Relaxed structures from a DFT study of these cases:
- an O vacancy with 2 Al in place of 2 Hf beside it near the interface of amorphous HfO2 on amorphous InGa3Zn2O8
- an O vacancy near the interface of amorphous HfO2 on amorphous InGa3Zn2O8

They can include metastable forms and reference structures, such as a clean host or a free molecule. Learned potentials proposed many of the starting structures, and made any amorphous part.

A periodic cell (Al2Ga30Hf38In10O159Zn20), relaxed in HSE06:
259
Lattice="11 0 0 0 11 0 0 0 25.96" pbc="T T T"
Ga 0.882 4.84 0.148
O 0.663 1.332 0.38
Ga 1.806 9.352 0.557
O 4.503 5.742 0.727
O 4.286 10.986 0.657
O 0.521 8.057 0.815
O 10.281 5.837 0.911
O 3.446 8.455 0.9
Zn 4.764 1.885 1.003
In 9.763 2.441 1.108
O 7.716 9.946 1.281
Zn 7.302 0.837 1.685
O 1.82 5.494 1.653
O 7.189 5.847 1.688
Zn 7.082 7.958 1.778
In 9.774 9.788 1.835
O 1.021 10.356 1.947
Zn 5.686 4.584 2.05
Ga 1.392 1.278 2.142
O 6.217 2.628 2.134
Ga 4.489 9.776 2.088
O 3.143 2.015 2.198
Ga 0.494 6.756 2.246
O 0.57 3.005 2.402
In 3.446 6.763 2.439
O 9.015 7.767 2.38
O 9.346 0.846 2.471
Ga 8.882 5.618 2.55
O 8.905 3.726 2.569
Zn 2.596 3.836 2.69
O 5.205 8.076 2.848
O 5.759 0.052 2.966
O 1.694 7.845 3.132
O 4.204 4.909 3.362
O 10.584 5.777 3.537
O 3.322 10.15 3.467
Zn 7.525 2.885 3.618
Zn 3.991 0.99 3.732
Ga 1.482 9.653 3.73
Ga 0.125 4.047 3.893
O 10.264 9.632 3.987
O 1.151 0.75 4.091
O 8.171 6.05 4.316
In 10.065 0.781 4.505
In 9.027 7.958 4.535
Ga 6.72 10.666 4.462
O 1.866 4.24 4.561
Ga 5.412 7.907 4.693
O 7.068 8.901 4.691
O 8.002 0.974 4.929
O 3.412 6.887 4.874
O 10.229 2.958 5.069
O 6.575 3.565 5.109
Ga 3.413 5.054 5.139
O 3.622 1.919 5.32
Ga 7.165 5.209 5.554
O 1.565 9.317 5.581
O 5.847 6.461 5.695
O 5.824 0.284 5.941
In 1.815 1.294 6.07
Ga 2.697 8.022 6.097
Zn 5.02 2.89 6.154
O 4.497 8.733 6.271
O 9.693 7.9 6.513
O 10.75 0.329 6.57
Ga 7.448 1.139 6.748
Zn 10.99 9.328 6.721
Ga 10.354 3.414 6.844
O 4.019 4.521 6.813
Ga 4.642 10.424 7.033
O 7.858 5.201 7.279
O 10.457 5.167 7.326
O 0.924 2.621 7.414
Zn 5.627 7.298 7.377
O 2.949 0.055 7.454
O 6.244 2.301 7.584
O 8.994 2.325 7.589
Ga 9.042 6.613 7.684
O 1.935 7.473 7.678
O 8.26 10.79 7.801
Ga 9.88 0.64 8.246
O 7.354 7.662 8.223
Zn 0.813 5.947 8.33
O 5.728 10.34 8.492
In 7.535 3.638 8.677
Ga 4.072 4.685 8.717
O 0.324 9.888 8.713
O 4.473 6.798 8.826
Ga 7.381 9.424 8.833
Ga 2.107 10.49 9.004
Zn 5.628 1.288 9.124
Zn 1.535 2.725 9.184
O 3.51 2.97 9.245
O 10.073 6.855 9.354
Ga 2.782 7.503 9.374
O 5.804 4.661 9.527
O 2.385 5.552 9.54
O 3.333 9.282 9.679
Ga 10.607 8.715 10.031
O 1.798 0.89 10.148
O 9.904 1.005 10.091
O 7.145 2.03 10.125
O 8.831 9.373 10.124
In 6.143 6.665 10.174
O 8.554 4.257 10.39
O 1.259 7.856 10.518
O 6.315 8.88 10.484
O 0.625 3.698 10.604
O 4.814 0.656 10.681
Ga 9.291 5.868 10.835
Ga 4.765 9.854 10.784
Ga 8.321 0.978 11.053
In 3.421 1.992 11.161
O 7.908 6.957 11.159
Ga 1.809 4.927 11.257
Zn 0.359 0.345 11.39
Zn 7.132 3.481 11.6
Ga 7.836 8.865 11.688
O 3.226 3.937 11.938
O 4.941 6.639 11.896
O 10.896 9.494 11.877
In 10.268 3.197 12.177
O 7.659 10.761 12.268
O 10.005 5.274 12.398
Ga 1.055 7.99 12.425
O 8.404 2.199 12.533
O 4.589 9.489 12.531
Ga 4.584 5.013 12.563
O 1.619 6.174 12.567
O 0.192 1.471 12.894
O 2.955 1.117 12.968
O 5.903 3.835 12.97
Zn 5.679 8.047 13.204
O 7.635 8.241 13.414
O 0.76 3.906 13.624
O 10.58 7.508 13.631
Zn 3.32 10.286 13.673
Al 0.214 5.652 13.781
O 2.249 8.517 13.768
Zn 10.147 9.479 13.831
Hf 7.485 0.871 14.13
Hf 1.756 2.264 14.063
O 4.176 5.329 14.36
Zn 8.752 6.987 14.46
Hf 3.163 7.045 14.785
O 8.893 10.716 14.825
O 5.796 1.868 14.919
O 5.011 7.88 15.002
O 0.38 10.38 15.013
O 1.456 5.966 15.144
O 8.758 2.298 15.235
Hf 5.322 3.815 15.15
O 9.858 5.346 15.204
O 6.233 10.461 15.245
O 3.212 2.941 15.432
O 7.095 4.794 15.508
O 3.137 10.612 15.569
O 0.923 1.748 15.794
Al 8.704 4.03 15.794
Hf 10.131 0.837 16.006
O 8.021 7.605 16.189
Hf 4.797 0.517 16.277
Hf 6.312 8.707 16.378
Hf 1.373 9.392 16.409
O 2.774 7.811 16.594
O 10.912 7.784 16.725
Hf 0.408 5.759 16.815
O 0.046 3.755 16.986
Hf 2.004 2.89 17.174
O 5.33 3.991 17.153
O 10.469 10.247 17.428
O 8.53 4.242 17.545
O 5.56 7.201 17.619
O 4.997 9.809 17.63
O 6.159 1.19 17.662
Hf 6.854 5.537 17.748
O 9.591 1.625 17.838
O 3.629 1.732 17.834
O 2.126 4.87 17.8
Hf 9.201 8.346 17.767
O 7.614 9.626 17.867
O 2.283 9.998 18.022
Hf 3.723 8.118 18.434
O 1.182 1.648 18.599
O 8.27 6.752 18.703
Hf 5.386 2.764 18.82
Hf 10.085 3.485 18.792
O 10.782 5.701 18.809
O 1.767 7.606 19.125
Hf 10.257 0.294 19.212
Hf 6.618 10.953 19.242
Hf 2.801 0.443 19.362
O 6.224 4.672 19.43
O 3.864 6.324 19.527
O 10.15 8.395 19.563
O 7.05 2.046 19.849
Hf 1.8 5.641 19.769
O 4.769 0.918 19.985
O 3.608 9.412 20.071
O 8.518 10.743 20.1
O 0.806 3.851 20.189
O 8.933 4.405 20.18
O 0.919 10.696 20.23
O 10.018 1.97 20.38
O 4.263 3.393 20.408
Hf 9.484 6.383 20.406
Hf 0.934 8.709 20.6
O 6.284 9.755 20.928
O 2.456 1.566 21.142
Hf 4.729 5.301 21.11
Hf 7.632 3.297 21.299
O 0.4 6.707 21.259
O 8.158 7.635 21.342
Hf 0.656 2.297 21.465
O 2.673 5.569 21.634
Hf 8.198 9.585 21.807
O 5.331 7.153 21.945
Hf 4.512 9.047 21.866
Hf 4.278 1.995 22.012
O 6.609 4.896 21.974
O 10.336 9.441 21.962
O 2.366 8.386 22.094
O 9.096 5.582 22.414
O 6.266 2.153 22.528
O 4.323 10.959 22.542
O 8.735 2.764 22.915
O 4.228 3.954 22.874
Hf 7.244 6.645 22.912
Hf 1.689 6.716 23.019
O 0.512 3.45 23.087
O 0.471 0.92 23.215
O 7.164 8.701 23.435
O 8.723 10.703 23.5
Hf 9.699 4.319 23.829
Hf 10.733 10.14 23.766
O 0.41 8.183 23.949
O 3.199 1.69 24.027
O 4.29 8.906 24.025
Hf 7.128 2.201 24.42
O 3.142 6.326 24.361
O 0.338 5.762 24.461
O 5.808 5.951 24.46
Hf 3.952 10.841 24.561
O 6.121 0.291 24.718
Hf 1.296 2.157 24.651
O 8.502 6.631 24.67
Hf 4.165 4.462 24.754
O 8.045 3.954 24.997
O 1.928 10.289 24.957
Hf 7.521 9.899 25.11
Hf 10.238 7.335 25.349
O 5.438 2.994 25.401
O 2.348 3.815 25.447
Hf 4.642 7.435 25.356
O 10.695 3.476 25.515
O 9.638 9.385 25.498
Zn 7.268 5.519 25.777
O 8.249 1.339 25.909
O 6.308 8.349 25.95
